Relaxed point defects in Ge2As2Se5 (P-3m1)

Each is one defect in a periodic cell, named by the atoms that it adds and removes. Nearby atoms may have rearranged, and its site needn't be the most stable one. Unless it was free, the lattice is the bulk crystal's, which may come from another functional.

F in place of one Se atom (As14FGe14Se34, charge +1), loosely relaxed in r2SCAN+rVV10:
63
Lattice="7.6965 6.6653 0 -1.9241 9.998 0 0 0 15.8355" pbc="T T T"
Se 0.041 0.096 0.002
Se -0.012 6.762 0.032
Ge 5.758 12.162 1.606
Ge -0.027 2.18 1.721
Ge 1.852 5.457 1.745
Ge 5.719 5.46 1.726
Ge -0.049 8.743 1.684
Ge 1.911 12.111 1.746
Ge 3.858 8.781 1.777
Se 0.021 4.475 3.273
Se 3.859 4.457 3.285
Se 1.96 7.783 3.287
Se 5.785 7.802 3.289
Se 0.007 11.149 3.311
Se 3.855 11.121 3.257
Se 5.78 14.468 3.281
As 1.846 3.138 5.029
As -0.024 6.531 5.132
As 3.77 6.494 5.071
As 5.745 9.811 5.133
As 1.913 9.871 5.058
As 3.807 13.166 5.08
As 5.738 16.442 5.075
Se 0.022 2.203 6.444
Se 5.793 5.506 6.462
Se 1.942 5.578 6.466
Se 0.07 8.887 6.465
Se 3.886 8.877 6.462
Se 1.988 12.205 6.464
Se 5.82 12.243 6.494
Se 5.825 7.873 9.132
Se 0.029 11.245 9.136
Se -0.03 4.575 9.201
Se 3.613 4.415 9.382
Se 1.91 7.859 9.394
Se 4.026 11.061 9.411
Se 5.804 14.746 9.377
As 0.046 0.229 10.473
As 1.783 3.309 10.509
As 5.885 9.951 10.494
As -0.057 6.881 10.81
As 3.672 6.469 10.858
As 2.055 9.845 10.886
As 3.887 13.223 11.103
Se 1.928 5.646 12.451
Se 5.787 5.614 12.516
Se 3.842 8.942 12.517
Se 0.045 8.985 12.461
Se 2 12.321 12.519
Se 5.792 12.332 12.515
F 0.009 2.649 13.155
Ge 1.895 7.784 14.035
Ge 3.89 4.466 14.112
Ge 3.768 11.077 14.141
Ge -0.01 4.217 14.184
Ge 5.744 14.38 14.179
Ge 5.743 7.668 14.271
Ge -0.018 11.102 14.36
Se 1.934 3.405 15.809
Se 3.925 6.771 15.775
Se 1.891 10.109 15.771
Se 5.818 10.077 15.815
Se 3.875 13.427 15.801

F in place of one Se atom (As14FGe14Se34, charge -1), relaxed in r2SCAN+rVV10:
63
Lattice="7.6965 6.6653 0 -1.9241 9.998 0 0 0 15.8355" pbc="T T T"
Se 3.925 6.779 0.009
Se 5.838 10.091 0.035
Se 3.924 13.409 0.008
Se 0.022 0.087 0.059
Se 1.978 3.389 0.071
Se 0.041 6.766 0.088
Ge -0.02 2.178 1.635
Ge 5.778 5.465 1.704
Ge -0.053 8.757 1.693
Ge 1.882 12.129 1.697
Ge 5.768 12.146 1.662
Ge 1.891 5.434 1.753
Ge 3.876 8.744 1.778
Se 0.05 4.483 3.318
Se 3.901 4.454 3.333
Se 1.975 7.791 3.326
Se 5.797 7.797 3.301
Se 3.879 11.135 3.324
Se 0.053 11.15 3.345
Se 5.811 14.467 3.312
As 1.882 3.122 5.023
As 3.807 13.119 5.043
As 0.006 6.461 5.146
As 3.825 6.509 5.111
As 1.875 9.846 5.056
As 5.743 9.829 5.106
As 5.727 16.451 5.089
Se 0.054 2.222 6.45
Se 5.862 5.549 6.51
Se 2.013 5.577 6.53
Se 0.062 8.881 6.493
Se 3.908 8.885 6.486
Se 2.001 12.219 6.467
Se 5.864 12.191 6.506
Se 0.023 11.251 9.047
Se 5.809 8.073 9.131
Se -0.024 4.53 9.216
Se 3.818 11.196 9.296
Se 4.042 4.525 9.355
Se 1.9 7.796 9.415
Se 5.8 14.376 9.388
As 5.698 10.104 10.422
As 0.074 0.793 10.513
As 1.415 2.972 10.612
As -0.128 6.681 10.746
As 3.94 13.382 10.656
As 3.803 6.371 10.924
As 1.948 9.704 10.932
Se 2.021 5.587 12.5
Se 0.04 8.951 12.503
Se 3.832 8.961 12.514
Se 5.827 5.638 12.59
Se 1.914 12.279 12.591
Se 5.845 12.269 12.599
F -0.075 2.719 13.206
Ge 3.716 11.109 14.027
Ge 3.906 4.392 14.075
Ge 1.881 7.746 14.059
Ge -0.034 4.285 14.211
Ge 0.084 11.076 14.243
Ge 5.744 14.301 14.162
Ge 5.746 7.646 14.302
Se 1.919 10.101 15.777

F in place of one Se atom (As14FGe14Se34, charge +1), loosely relaxed in HSE06:
63
Lattice="7.6965 6.6653 0 -1.9241 9.998 0 0 0 15.8355" pbc="T T T"
Se 0.025 0.087 0.02
Se 1.919 3.377 -0.001
Se 5.809 10.081 0.011
Se -0.016 6.762 0.05
Ge 5.79 12.142 1.591
Ge -0.031 2.201 1.724
Ge 5.702 5.423 1.723
Ge -0.048 8.703 1.678
Ge 1.856 5.454 1.779
Ge 3.851 8.775 1.793
Ge 1.923 12.091 1.774
Se 3.852 11.111 3.248
Se 0.033 4.466 3.262
Se 3.844 4.452 3.275
Se 1.962 7.773 3.285
Se 5.779 7.796 3.295
Se 0.005 11.14 3.312
Se 5.768 14.469 3.267
As 1.844 3.066 4.963
As 3.746 6.467 5.03
As 5.773 9.738 5.046
As 1.953 9.852 5.027
As 5.73 16.39 5.023
As -0.016 6.543 5.133
As 3.852 13.134 5.079
Se 0.018 2.166 6.372
Se 5.789 5.48 6.393
Se 1.924 5.598 6.427
Se 0.075 8.868 6.393
Se 3.894 8.851 6.387
Se 2.008 12.17 6.401
Se 5.816 12.267 6.461
Se 5.869 7.898 9.104
Se 0.023 11.321 9.118
Se -0.06 4.528 9.153
Se 3.551 4.445 9.406
Se 5.843 14.87 9.392
Se 1.938 7.888 9.473
Se 4.033 11.037 9.486
As 0.074 0.367 10.415
As 5.95 9.948 10.448
As 1.699 3.355 10.452
As -0.109 7.101 10.816
As 3.611 6.429 10.883
As 2.129 9.86 10.951
As 3.898 13.148 11.19
Se 0.052 9.003 12.425
Se 1.915 5.665 12.465
Se 3.83 8.955 12.544
Se 2.026 12.319 12.527
Se 5.777 12.333 12.545
Se 5.783 5.608 12.566
F 0.009 2.614 13.252
Ge 1.907 7.787 14.039
Ge 3.912 4.509 14.094
Ge 3.75 11.087 14.171
Ge 5.725 14.382 14.199
Ge -0.017 4.188 14.254
Ge 5.75 7.615 14.283
Ge -0.033 11.14 14.469
Se 3.915 6.76 15.77
Se 1.89 10.119 15.81
Se 3.87 13.435 15.816

F in place of one Se atom (As14FGe14Se34, charge -1), loosely relaxed in HSE06:
63
Lattice="7.6965 6.6653 0 -1.9241 9.998 0 0 0 15.8355" pbc="T T T"
Se 3.893 6.797 0.007
Se 3.917 13.41 0.03
Se 1.978 3.4 0.098
Se 0.034 6.762 0.091
Se 7.666 6.755 0.073
Se 5.822 10.11 0.082
Ge -0.05 2.136 1.634
Ge 5.808 5.476 1.699
Ge -0.034 8.781 1.664
Ge 1.867 12.115 1.702
Ge 5.777 12.12 1.697
Ge 1.935 5.402 1.764
Ge 3.865 8.742 1.754
Se 0.052 4.485 3.313
Se 3.896 4.453 3.333
Se 1.953 7.804 3.303
Se 5.782 7.806 3.271
Se 0.037 11.148 3.333
Se 3.866 11.132 3.324
Se 5.791 14.48 3.302
As 1.925 3.086 4.995
As 1.872 9.788 5.001
As 3.816 13.066 4.993
As 5.745 16.411 5.032
As 0.027 6.419 5.055
As 3.861 6.47 5.066
As 5.771 9.815 5.074
Se 0.051 2.238 6.391
Se 2.012 5.579 6.438
Se 5.837 5.569 6.435
Se 0.021 8.888 6.413
Se 3.9 8.878 6.411
Se 1.991 12.204 6.4
Se 5.859 12.17 6.405
Se 5.812 8.188 9.115
Se 0.011 11.324 9.053
Se 0 4.574 9.222
Se 3.855 11.255 9.283
Se 4.126 4.536 9.45
Se 5.823 14.369 9.386
Se 1.763 7.818 9.466
As 5.71 10.184 10.41
As 0.052 0.877 10.468
As 1.413 3.018 10.62
As 4 13.346 10.634
As -0.078 6.7 10.688
As 1.883 9.662 11.029
As 3.923 6.302 11.109
Se 0.039 8.986 12.51
Se 3.799 8.978 12.517
Se 2.05 5.58 12.553
Se 5.822 5.648 12.623
Se 5.819 12.243 12.718
Se 1.903 12.282 12.651
F -0.103 2.683 13.251
Ge 3.754 11.126 14.031
Ge 1.908 7.734 14.107
Ge -0.068 4.275 14.231
Ge 3.871 4.349 14.172
Ge 0.123 11.084 14.206
Ge 5.728 7.649 14.307
Ge 5.768 14.23 14.274
Se 1.88 10.099 15.812

Sb in place of one Se atom (As14Ge14SbSe34, charge -1), loosely relaxed in r2SCAN+rVV10:
63
Lattice="7.6965 6.6653 0 -1.9241 9.998 0 0 0 15.8355" pbc="T T T"
Ge -0.005 2.182 1.686
Ge 1.898 5.498 1.684
Ge 5.741 5.536 1.71
Ge -0.019 8.892 1.679
Ge 3.895 8.868 1.67
Ge 1.929 12.157 1.714
Ge 5.786 12.21 1.716
Se 3.895 4.489 3.219
Se 3.796 11.106 3.228
Se 5.796 14.368 3.225
Se 0.01 4.43 3.256
Se 1.935 7.765 3.292
Se 5.78 7.764 3.256
Se -0.004 11.085 3.266
As -0.032 6.637 4.968
As 3.847 6.589 4.994
As 1.934 9.957 5.008
As 3.847 13.29 5.034
As 1.905 3.299 5.227
As 5.766 9.929 5.232
As -1.907 9.982 5.223
Se 1.982 5.532 6.444
Se 5.79 12.211 6.446
Se 5.799 5.496 6.471
Se 0.041 8.837 6.454
Se 3.849 8.869 6.47
Se 1.995 12.21 6.459
Sb 0.022 2.2 6.828
Se -0.014 4.531 9.361
Se 3.826 4.488 9.364
Se 1.899 7.803 9.362
Se 5.696 7.791 9.357
Se 0.022 11.123 9.351
Se 3.83 11.138 9.355
Se 5.754 14.485 9.357
As 1.941 3.374 10.78
As 0.012 6.703 10.796
As 3.845 6.677 10.776
As -1.91 9.987 10.784
As 1.943 10.021 10.77
As 5.754 10.023 10.775
As 3.861 13.362 10.797
Se 0.007 2.252 12.502
Se 1.914 5.573 12.512
Se 5.789 5.569 12.495
Se 0.005 8.928 12.509
Se 3.874 8.908 12.519
Se 5.772 12.239 12.501
Se 1.938 12.252 12.496
Ge 0.008 4.446 14.148
Ge 5.766 7.825 14.138
Ge 3.848 4.438 14.172
Ge 1.921 7.78 14.2
Ge -0.025 11.111 14.153
Ge 3.838 11.132 14.155
Ge 5.753 14.445 14.168
Se 1.918 3.359 15.788
Se 0.003 6.672 15.795
Se 3.859 6.684 15.787
Se -1.88 10.016 15.784
Se 1.922 10.018 15.794
Se 5.774 9.977 15.796
Se 3.847 13.343 15.785

Ga in place of one Ge atom (As14GaGe13Se35, charge -1), relaxed in r2SCAN+rVV10:
63
Lattice="7.6965 6.6653 0 -1.9241 9.998 0 0 0 15.8355" pbc="T T T"
Ga -0.003 2.201 1.633
Ge 1.91 5.523 1.687
Ge 5.769 5.5 1.724
Ge -0.014 8.845 1.668
Ge 3.829 8.844 1.682
Ge 1.946 12.208 1.688
Ge 5.754 12.216 1.692
Se 3.862 4.432 3.254
Se 0.024 4.459 3.307
Se 1.93 7.768 3.292
Se 5.74 7.76 3.325
Se 0.005 11.085 3.323
Se 3.854 11.105 3.273
Se 5.779 14.439 3.264
As 0.026 6.461 5.029
As 3.97 6.725 5.001
As 1.74 10.01 4.96
As 1.889 3.323 5.13
As -1.894 9.904 5.135
As 5.711 9.915 5.118
As 3.817 13.26 5.057
Se 5.766 12.164 6.447
Se 0.057 2.215 6.49
Se 1.879 5.498 6.47
Se 5.832 5.507 6.468
Se 3.975 8.812 6.472
Se 0.028 8.942 6.465
Se 1.957 12.224 6.457
Se -0.057 4.489 9.381
Se 3.818 4.489 9.363
Se 1.905 7.816 9.354
Se 5.767 7.794 9.384
Se 3.823 11.138 9.372
Se 0.012 11.173 9.375
Se 5.755 14.477 9.375
As 1.974 3.318 10.809
As -0.003 6.68 10.773
As 3.868 6.703 10.769
As 7.651 6.679 10.801
As 1.911 10.038 10.764
As 5.797 10.08 10.789
As 3.837 13.358 10.779
Se 0.015 2.245 12.535
Se 1.932 5.59 12.534
Se 5.804 5.587 12.49
Se 0.009 8.908 12.537
Se 3.849 8.908 12.547
Se 5.779 12.233 12.503
Se 1.929 12.261 12.495
Ge -0.012 4.466 14.132
Ge 1.933 7.791 14.145
Ge 5.75 7.787 14.148
Ge -0.012 11.109 14.15
Ge 3.793 4.451 14.196
Ge 3.868 11.09 14.199
Ge 5.778 14.497 14.18
Se 1.946 3.356 15.802
Se 0.002 6.67 15.829
Se 3.862 6.685 15.812
Se -1.896 10.007 15.792
Se 1.934 10.009 15.813
Se 5.774 10.016 15.797
Se 3.848 13.345 15.83

Ga in place of one Ge atom (As14GaGe13Se35, charge +1), relaxed in r2SCAN+rVV10:
63
Lattice="7.6965 6.6653 0 -1.9241 9.998 0 0 0 15.8355" pbc="T T T"
Se -0.055 6.571 0.014
Se 3.78 6.566 0.011
Se 1.892 9.885 0.006
Se 1.807 3.197 0.091
Se 7.613 6.666 0.066
Se 5.803 9.855 0.079
Ge 1.964 5.608 1.649
Ge 5.805 5.662 1.569
Ga -0.002 2.221 1.709
Ge 0.066 8.934 1.677
Ge 3.866 8.969 1.678
Ge 5.802 12.233 1.657
Ge 1.935 12.265 1.706
Se 5.824 7.766 3.165
Se -0.116 11.075 3.198
Se -0.048 4.282 3.28
Se 3.795 4.342 3.343
Se 1.86 7.723 3.269
Se 3.791 11.028 3.323
Se 5.737 14.328 3.323
As -0.018 0.138 5.036
As -0.068 6.85 4.951
As 5.894 10.066 5.007
As 2.078 3.383 5.065
As 2.019 9.974 5.13
As 3.905 13.339 5.084
As 3.824 6.645 5.252
Se -0.078 8.829 6.425
Se 5.818 12.143 6.447
Se -0.054 2.134 6.489
Se 2.036 5.451 6.504
Se 5.775 5.493 6.505
Se 1.964 12.098 6.508
Se 3.736 8.787 6.559
Se -0.051 4.42 9.289
Se 1.829 7.789 9.344
Se 5.677 7.83 9.349
Se 3.793 11.11 9.31
Se 3.814 4.473 9.363
Se -0.008 11.113 9.366
Se 5.727 14.46 9.367
As 5.805 10.093 10.614
As 1.976 3.548 10.741
As 3.865 6.859 10.743
As 1.997 10.156 10.736
As 0.16 0.177 10.833
As 0.028 6.852 10.753
As 3.935 13.537 10.778
Se 1.883 5.517 12.549
Se 5.734 5.537 12.543
Se -0.043 8.858 12.507
Se 0.002 2.195 12.553
Se 3.828 8.863 12.553
Se 1.906 12.186 12.578
Se 5.735 12.239 12.581
Ge 3.894 4.535 14.091
Ge 2.004 7.884 14.136
Ge 5.851 7.874 14.14
Ge 0.042 11.216 14.147
Ge 3.892 11.246 14.116
Ge 5.787 14.473 14.119
Ge 0.023 4.55 14.179
Se 3.801 13.252 15.833

Ga in place of one Ge atom (As14GaGe13Se35, atomic moments summing to 0.6 μB), relaxed in r2SCAN+rVV10:
63
Lattice="7.6965 6.6653 0 -1.9241 9.998 0 0 0 15.8355" pbc="T T T"
Se 1.852 3.207 0.029
Se 3.79 6.544 0.004
Se -0.067 6.55 0.006
Se 5.748 9.848 0.032
Se 1.878 9.874 0.007
Se 5.713 16.598 0.057
Ga 0.011 2.279 1.663
Ge 1.953 5.583 1.69
Ge 5.825 5.623 1.661
Ge 0.033 8.94 1.686
Ge 3.882 8.954 1.673
Ge 1.952 12.281 1.655
Ge 5.819 12.262 1.69
Se -0.049 4.314 3.288
Se 3.791 4.333 3.312
Se 1.872 7.67 3.314
Se 5.773 7.695 3.255
Se -0.085 11.02 3.281
Se 3.788 10.993 3.302
Se 5.738 14.321 3.308
As 0.027 0.123 5.042
As 0.036 6.795 5.042
As 1.998 3.435 5.056
As 3.882 6.728 5.108
As 1.966 10.065 5.056
As 5.821 10.069 5.076
As 3.895 13.387 5.128
Se -0.042 2.127 6.487
Se 5.759 5.443 6.507
Se 1.947 5.462 6.481
Se -0.018 8.802 6.461
Se 3.825 8.772 6.491
Se 1.918 12.112 6.482
Se 5.76 12.11 6.496
Se -0.054 4.441 9.31
Se 3.805 4.474 9.344
Se 1.855 7.793 9.339
Se 5.721 7.802 9.346
Se -0.03 11.117 9.349
Se 3.792 11.101 9.322
Se 5.728 14.462 9.344
As 1.989 3.558 10.747
As 0.045 6.878 10.74
As 3.908 6.873 10.746
As 2 10.193 10.736
As 5.826 10.178 10.688
As 0.104 0.22 10.788
As 3.932 13.562 10.765
Se -0.023 2.19 12.54
Se 1.884 5.522 12.535
Se 5.738 5.519 12.531
Se -0.038 8.853 12.53
Se 3.824 8.854 12.546
Se 1.897 12.185 12.555
Se 5.734 12.212 12.556
Ge 3.885 4.536 14.132
Ge 0.042 4.556 14.134
Ge 1.996 7.875 14.15
Ge 0.045 11.223 14.135
Ge 3.891 11.223 14.126
Ge 5.823 14.533 14.139
Ge 5.817 7.875 14.152
Se 3.787 13.218 15.831

One interstitial H atom (As14Ge14HSe35, charge +1), relaxed in r2SCAN+rVV10:
64
Lattice="7.6965 6.6653 0 -1.9241 9.998 0 0 0 15.8355" pbc="T T T"
Se 1.895 3.201 0.03
Se -0.032 6.523 0.02
Se 3.828 6.54 0.013
Se 1.898 9.871 0.039
Se 5.738 9.869 0.021
Se 5.736 16.535 0.022
Ge 5.846 5.642 1.602
Ge 1.928 12.246 1.585
Ge 0.049 2.288 1.703
Ge 1.936 5.577 1.659
Ge 3.919 8.922 1.658
Ge 0.066 8.978 1.688
Ge 5.878 12.231 1.673
Se -0.037 4.347 3.257
Se 3.847 4.354 3.332
Se 1.904 7.667 3.339
Se 5.766 7.653 3.275
Se -0.014 10.997 3.301
Se 3.828 10.994 3.339
Se 5.782 14.308 3.35
As 2.24 3.562 5.027
As 0.091 6.764 5.036
As 3.9 6.822 5.031
As 1.93 10.147 5.03
As 5.687 10.098 4.999
As -1.901 9.921 5.111
As 4.026 13.374 5.111
Se -0.021 2.013 6.547
Se 5.866 5.428 6.505
Se 2.056 5.51 6.494
Se 0.014 8.765 6.487
Se 3.853 8.826 6.466
Se 5.754 12.082 6.498
Se 1.935 12.168 6.502
H 6.688 8.128 7.524
Se -0.06 4.401 9.328
Se 5.734 14.419 9.347
Se 3.813 4.425 9.352
Se 5.685 7.745 9.441
Se 1.863 7.754 9.359
Se -0.038 11.089 9.367
Se 3.801 11.087 9.352
As 1.988 3.48 10.739
As 0.028 6.837 10.744
As 5.822 10.17 10.734
As 3.899 13.507 10.733
As 0.065 0.172 10.799
As 3.826 6.819 10.818
As 1.977 10.169 10.76
Se -0.026 8.827 12.548
Se 1.894 12.166 12.538
Se -0.007 2.158 12.552
Se 1.895 5.499 12.556
Se 5.748 5.495 12.559
Se 3.818 8.82 12.556
Se 5.748 12.165 12.567
Ge 3.901 4.511 14.143
Ge 0.025 4.556 14.131
Ge 1.984 7.848 14.118
Ge 5.823 7.841 14.142
Ge 0.053 11.194 14.096
Ge 5.794 14.511 14.127
Ge 3.896 11.203 14.16
Se 3.806 13.201 15.823

One interstitial H atom (As14Ge14HSe35, charge -1), loosely relaxed in r2SCAN+rVV10:
64
Lattice="7.6965 6.6653 0 -1.9241 9.998 0 0 0 15.8355" pbc="T T T"
Ge 0.043 2.138 1.627
Ge 3.853 8.859 1.589
Ge 1.9 5.442 1.654
Ge 5.666 5.43 1.661
Ge 0.01 8.98 1.678
Ge 1.941 12.083 1.699
Ge 5.833 12.097 1.738
Se 3.871 4.439 3.206
Se 2 7.8 3.226
Se 5.854 7.791 3.24
Se 0.064 11.137 3.192
Se 3.912 11.124 3.206
Se 0.062 4.467 3.273
Se 5.856 14.486 3.252
As 3.78 6.543 4.861
As -0.07 6.558 4.905
H 1.984 3.229 5.013
As 5.758 9.717 5.011
As 1.938 9.862 5.043
As 3.963 13.227 5.073
As 5.765 16.534 5.078
Se 5.882 5.483 6.399
Se 3.843 8.795 6.373
Se 0.083 8.932 6.423
Se 5.906 12.269 6.397
As 1.969 3.285 6.534
Se 2.05 5.815 6.482
Se -0.342 2.056 6.618
Se 2.381 12.092 6.584
Se 0.115 4.545 9.245
Se 3.94 4.492 9.331
Se 1.876 7.883 9.341
Se 3.947 11.127 9.338
Se -0.039 11.209 9.282
Se 5.834 14.496 9.332
Se 5.663 7.782 9.373
As 1.872 3.319 10.647
As 0.031 6.617 10.672
As 1.82 9.898 10.744
As 3.937 6.533 10.811
As 5.602 9.872 10.771
As 3.871 13.206 10.778
As 5.79 16.558 10.777
Se 0.051 8.967 12.441
Se 0.069 2.251 12.512
Se 5.832 5.62 12.471
Se 3.897 8.956 12.462
Se 2.007 12.292 12.5
Se 5.829 12.273 12.529
Se 1.96 5.603 12.552
Ge 0.036 4.402 14.126
Ge 3.828 4.373 14.099
Ge 5.792 7.777 14.14
Ge -0.049 11.105 14.076
Ge 3.844 11.096 14.123
Ge 1.889 7.647 14.203
Ge 5.769 14.315 14.199
Se 0.06 6.71 15.744
Se 0.084 0.101 15.77
Se 2.003 3.398 15.774
Se 3.904 6.741 15.78
Se 2.003 10.062 15.804
Se 5.848 10.059 15.787
Se 3.921 13.42 15.77

One interstitial Cu atom (As14CuGe14Se35, charge +1), relaxed in r2SCAN+rVV10:
64
Lattice="7.6965 6.6653 0 -1.9241 9.998 0 0 0 15.8355" pbc="T T T"
Se 1.885 3.204 0.001
Se 3.819 6.526 0.024
Se 1.891 9.881 0.018
Se 3.806 13.205 0.003
Se 5.731 16.543 -0.001
Ge 1.972 5.603 1.644
Ge 5.799 5.596 1.593
Ge 0.071 8.974 1.641
Ge 3.886 8.966 1.606
Ge 1.914 12.288 1.636
Ge 5.78 12.257 1.615
Ge 0.056 2.244 1.658
Se -0.042 10.999 3.232
Se 3.814 11.012 3.249
Se -0.033 4.339 3.285
Se 3.789 4.335 3.275
Se 1.902 7.65 3.293
Se 5.744 7.654 3.295
Se 5.761 14.328 3.295
As 5.697 10.187 4.863
As 2 3.409 4.985
As 0.096 6.658 5.016
As 3.863 6.76 5.03
As 7.624 6.821 4.987
As 4.043 13.509 4.967
As 1.921 9.951 5.119
Se -0.133 2.106 6.447
Se 1.931 5.419 6.442
Se 5.839 5.483 6.438
Se 3.828 8.799 6.435
Se 5.761 12.144 6.404
Se 0.117 8.726 6.51
Se 1.911 12.031 6.495
Cu -0.102 11.128 7.307
Se -0.036 4.446 9.325
Se 3.782 4.434 9.333
Se 5.714 7.746 9.345
Se 1.901 7.774 9.331
Se 5.741 14.438 9.339
Se 3.829 11.087 9.352
Se -0.067 11.094 9.578
As 3.875 6.84 10.733
As 0.043 6.871 10.713
As 5.825 10.199 10.719
As 3.913 13.514 10.748
As 1.969 3.574 10.766
As 7.627 6.83 10.842
As 2.081 10.132 10.844
Se 3.832 8.84 12.54
Se 5.748 12.184 12.519
Se -0.036 2.16 12.568
Se 1.898 5.531 12.573
Se 5.731 5.488 12.556
Se -0.016 8.832 12.561
Se 1.922 12.17 12.556
Ge 3.862 4.537 14.133
Ge 0.034 4.563 14.134
Ge 1.943 7.866 14.116
Ge 0.044 11.194 14.096
Ge 3.904 11.208 14.11
Ge 5.81 14.512 14.132
Ge 5.832 7.861 14.151
Se -0.035 6.547 15.81
Se 5.735 9.873 15.833

One interstitial N atom (As14Ge14NSe35, charge -3), loosely relaxed in r2SCAN+rVV10:
64
Lattice="7.6965 6.6653 0 -1.9241 9.998 0 0 0 15.8355" pbc="T T T"
Ge -0.01 2.19 1.606
Ge 0 8.879 1.621
Ge 1.938 12.172 1.589
Ge 5.728 5.51 1.781
Ge 1.898 5.577 1.763
Ge 3.914 8.847 1.764
Ge 5.757 12.196 1.81
Se 0.069 11.086 2.921
Se 0.01 4.357 3.185
Se 1.945 7.745 3.224
Se 5.828 7.761 3.193
Se 3.829 11.123 3.179
Se 5.855 14.483 3.183
Se 3.866 4.425 3.274
As 3.883 13.519 5.046
As 0.083 6.452 5.062
As 5.601 9.962 5.145
As 3.779 6.648 5.168
As 1.526 10.227 5.413
As 1.817 2.884 5.499
As -1.57 10.081 5.495
N -0.038 11.065 5.953
Se 5.838 12.197 6.422
Se 5.705 5.472 6.512
Se 1.966 5.67 6.535
Se 3.897 8.813 6.533
Se 0.014 8.45 6.574
Se 2.269 12.448 6.56
Se -0.383 2.42 6.679
Se -0.035 11.127 9.311
Se 3.86 11.121 9.341
Se 5.74 14.472 9.343
Se -0.002 4.524 9.351
Se 3.797 4.506 9.379
Se 5.745 7.736 9.361
Se 1.945 7.844 9.369
As 1.914 3.36 10.799
As 0 6.685 10.782
As 3.885 6.671 10.791
As -1.911 10.002 10.776
As 1.911 9.985 10.777
As 5.736 10.026 10.785
As 3.844 13.351 10.804
Se 5.791 12.241 12.442
Se -0.002 2.215 12.473
Se 1.91 5.563 12.481
Se 5.793 5.558 12.47
Se 0.043 8.921 12.454
Se 3.877 8.932 12.467
Se 1.935 12.267 12.451
Ge 0.005 4.414 14.144
Ge 3.859 4.453 14.15
Ge 1.903 7.742 14.193
Ge 5.732 7.793 14.185
Ge -0.013 11.136 14.151
Ge 3.825 11.117 14.16
Ge 5.763 14.425 14.18
Se 1.94 3.34 15.7
Se 0.031 6.64 15.701
Se 3.851 6.671 15.745
Se -1.887 9.994 15.716
Se 1.948 10.022 15.706
Se 5.746 9.999 15.716
Se 3.911 13.371 15.671

One interstitial N atom (As14Ge14NSe35, charge -1), loosely relaxed in r2SCAN+rVV10:
64
Lattice="7.6965 6.6653 0 -1.9241 9.998 0 0 0 15.8355" pbc="T T T"
Ge 1.892 5.755 1.479
Ge 1.956 12.229 1.515
Ge 5.905 5.597 1.622
Ge 0.074 2.222 1.682
Ge -0.026 8.888 1.74
Ge 3.812 9.006 1.658
Ge 5.684 12.224 1.737
Se 1.914 7.708 3.124
Se -0.08 4.387 3.233
Se 3.8 4.459 3.157
Se 5.82 7.708 3.24
Se 3.827 11.034 3.231
Se 5.743 14.371 3.189
Se -0.034 11.029 3.271
As -0.017 0.228 4.865
As 2.114 3.454 4.948
As 3.422 13.522 4.921
As 6.002 10.226 4.978
As 0.041 6.672 5.146
As 3.872 6.739 5.166
As 1.948 9.752 5.49
N 1.821 12.941 5.722
Se 0.069 2.16 6.376
Se 1.943 5.523 6.423
Se 5.672 5.561 6.394
Se 5.993 12.159 6.457
Se -0.014 8.68 6.581
Se 3.829 8.698 6.648
Se 2.022 11.664 7.028
Se -0.001 4.382 9.342
Se 3.792 4.364 9.304
Se 1.882 7.724 9.348
Se 5.707 14.419 9.349
Se 5.74 7.738 9.353
Se 3.905 11.029 9.413
Se -0.131 11.063 9.36
As 0 0.129 10.747
As 1.953 3.416 10.689
As 3.845 6.81 10.744
As 3.885 13.519 10.749
As 0.079 6.775 10.773
As 2.042 10.13 10.813
As 5.846 10.095 10.779
Se -0.007 2.14 12.528
Se 1.891 5.502 12.483
Se 5.723 5.487 12.487
Se -0.008 8.809 12.495
Se 3.841 8.824 12.455
Se 1.92 12.128 12.507
Se 5.765 12.157 12.509
Ge 5.802 14.527 14.043
Ge -0.021 4.518 14.101
Ge 3.855 4.499 14.127
Ge 1.905 7.786 14.103
Ge 0.054 11.186 14.094
Ge 5.83 7.87 14.155
Ge 3.884 11.131 14.17
Se 1.917 3.199 15.748
Se -0.03 6.617 15.721
Se 5.772 9.905 15.75
Se 3.797 6.544 15.767
Se 1.928 9.902 15.786
Se 3.794 13.223 15.769
Se 5.738 16.566 15.757

One interstitial O atom (As14Ge14OSe35, charge -2), loosely relaxed in r2SCAN+rVV10:
64
Lattice="7.6965 6.6653 0 -1.9241 9.998 0 0 0 15.8355" pbc="T T T"
Se 0.001 0.033 0.009
Se 0.017 6.728 0.032
Se 3.86 13.348 0.048
Se 1.918 3.338 0.053
Se 3.857 6.651 0.058
Se 1.967 10.026 0.059
Se 5.773 10.027 0.06
Ge 1.964 5.55 1.56
Ge 5.726 12.166 1.599
Ge 0.041 2.181 1.721
Ge 5.746 5.556 1.707
Ge -0.025 8.804 1.746
Ge 3.878 8.852 1.672
Ge 1.926 12.129 1.655
Se -0.002 4.438 3.319
Se 3.863 4.466 3.284
Se 5.792 7.738 3.322
Se 1.936 7.783 3.287
Se -0.033 11.124 3.303
Se 3.874 11.106 3.255
Se 5.815 14.488 3.314
As 1.77 3.299 4.989
As 3.847 6.53 5.018
As 5.818 10.061 5.047
As 3.711 13.27 5.025
As 5.757 16.552 4.968
As 0.068 6.643 5.062
As 2.007 9.873 5.076
Se 0.038 2.284 6.423
Se 1.933 5.547 6.436
Se 5.718 5.479 6.407
Se 0.111 8.851 6.431
Se 3.869 8.913 6.449
Se 2.01 12.217 6.443
Se 5.835 12.194 6.431
O 7.65 6.702 8.037
Se 5.299 7.965 9.343
Se 0.377 11.391 9.289
Se 0.066 4.419 9.377
Se 3.773 4.622 9.361
Se 1.775 7.794 9.409
Se 5.792 14.054 9.385
Se 3.888 11.152 9.525
As 7.667 6.72 9.695
As 2.023 3.46 10.675
As 3.645 6.696 10.748
As 0.029 6.528 10.751
As 5.583 9.884 10.901
As 1.9 10.203 10.9
As 4.097 13.239 11.003
Se 0.029 2.196 12.643
Se 5.793 5.624 12.596
Se -0.027 8.921 12.589
Se 3.843 8.942 12.615
Se 1.926 12.221 12.639
Se 5.769 12.243 12.621
Se 1.913 5.565 12.671
Ge 3.958 4.562 14.111
Ge 1.752 7.771 14.098
Ge 5.85 7.768 14.124
Ge 0.074 4.26 14.194
Ge -0.016 11.058 14.16
Ge 5.756 14.519 14.177
Ge 3.797 11.09 14.251
